Relaxed crystal structures

Lu2Ni9AlH (Amm2), relaxed in r2SCAN:
{"group": "Amm2", "cell": {"a": 7.932, "b": 4.848, "c": 8.295}, "sites": [["Lu", "4c", 0.2338, 0, 0], ["Ni", "2a", 0, 0, 0.4991], ["Ni", "4c", 0.2466, 0, 0.3333], ["Ni", "4c", 0.2465, 0, 0.664], ["Ni", "4d", 0, 0.2499, 0.7493], ["Ni", "4e", 0.5, 0.2466, 0.2526], ["Al", "2b", 0.5, 0, 0.5024], ["H", "2b", 0.5, 0, 0.8779]]}

Ni12Al (R-3), relaxed in r2SCAN:
{"group": "R-3", "cell": {"a": 8.911, "c": 6.047}, "sites": [["Al", "3a", 0, 0, 0], ["Ni", "18f", 0.3089, 0.0781, 0.0034], ["Ni", "18f", 0.5367, 0.3838, -0.003]]}

Ni8H (Fm-3m), relaxed in r2SCAN:
{"group": "Fm-3m", "cell": {"a": 7.016}, "sites": [["H", "4a", 0, 0, 0], ["Ni", "24e", 0.2536, 0, 0], ["Ni", "8c", 0.25, 0.25, 0.25]]}

Ni12H (P-3m1), relaxed in r2SCAN:
{"group": "P-3m1", "cell": {"a": 4.949, "c": 6.057}, "sites": [["H", "1a", 0, 0, 0], ["Ni", "6i", 0.1693, 0.8307, 0.1696], ["Ni", "2d", "1/3", "2/3", 0.8312], ["Ni", "1b", 0, 0, 0.5], ["Ni", "3f", 0.5, 0, 0.5]]}

Ni9H (I4/mmm), relaxed in r2SCAN:
{"group": "I4/mmm", "cell": {"a": 7.43, "c": 3.507}, "sites": [["H", "2b", 0, 0, 0.5], ["Ni", "2a", 0, 0, 0], ["Ni", "8h", 0.3297, 0.3297, 0], ["Ni", "8i", 0.3358, 0, 0]]}

Ni10H (P4/m), relaxed in r2SCAN:
{"group": "P4/m", "cell": {"a": 5.532, "c": 3.506}, "sites": [["H", "1b", 0, 0, 0.5], ["Ni", "1a", 0, 0, 0], ["Ni", "4k", 0.1036, 0.3061, 0.5], ["Ni", "4j", 0.403, 0.2012, 0], ["Ni", "1d", 0.5, 0.5, 0.5]]}

Ni9H (P-3m1), relaxed in r2SCAN:
{"group": "P-3m1", "cell": {"a": 2.473, "c": 18.23}, "sites": [["H", "1a", 0, 0, 0], ["Ni", "2d", "1/3", "2/3", 0.0604], ["Ni", "2c", 0, 0, 0.1711], ["Ni", "2d", "1/3", "2/3", 0.7196], ["Ni", "2d", "1/3", "2/3", 0.3901], ["Ni", "1b", 0, 0, 0.5]]}

Ni9H (I4/mmm), relaxed in r2SCAN:
{"group": "I4/mmm", "cell": {"a": 2.48, "c": 31.468}, "sites": [["H", "2b", 0, 0, 0.5], ["Ni", "2a", 0, 0, 0], ["Ni", "4e", 0, 0, 0.4408], ["Ni", "4e", 0, 0, 0.1132], ["Ni", "4e", 0, 0, 0.3321], ["Ni", "4e", 0, 0, 0.2227]]}
